Relaxed crystal structures

YRh2Sn (Fm-3m), relaxed in PBE:
{"group": "Fm-3m", "cell": {"a": 6.653}, "sites": [["Y", "4a", 0, 0, 0], ["Sn", "4b", 0.5, 0.5, 0.5], ["Rh", "8c", 0.25, 0.25, 0.25]]}

YRh2Pb (Fm-3m), relaxed in PBE:
{"group": "Fm-3m", "cell": {"a": 6.743}, "sites": [["Y", "4a", 0, 0, 0], ["Pb", "4b", 0.5, 0.5, 0.5], ["Rh", "8c", 0.25, 0.25, 0.25]]}

LiYRh2 (Fm-3m), relaxed in PBE:
{"group": "Fm-3m", "cell": {"a": 6.432}, "sites": [["Y", "4a", 0, 0, 0], ["Li", "4b", 0.5, 0.5, 0.5], ["Rh", "8c", 0.25, 0.25, 0.25]]}

Y2Rh6B (Fm-3m), relaxed in PBE:
{"group": "Fm-3m", "cell": {"a": 8.218}, "sites": [["Y", "8c", 0.25, 0.25, 0.25], ["B", "4a", 0, 0, 0], ["Rh", "24e", 0.2574, 0, 0]]}

Y5Rh3 (P63/mcm), relaxed in PBE:
{"group": "P6_3/mcm", "cell": {"a": 8.276, "c": 6.345}, "sites": [["Y", "4d", "1/3", "2/3", 0], ["Y", "6g", 0.25, 0, 0.25], ["Rh", "6g", 0.6023, 0, 0.25]]}
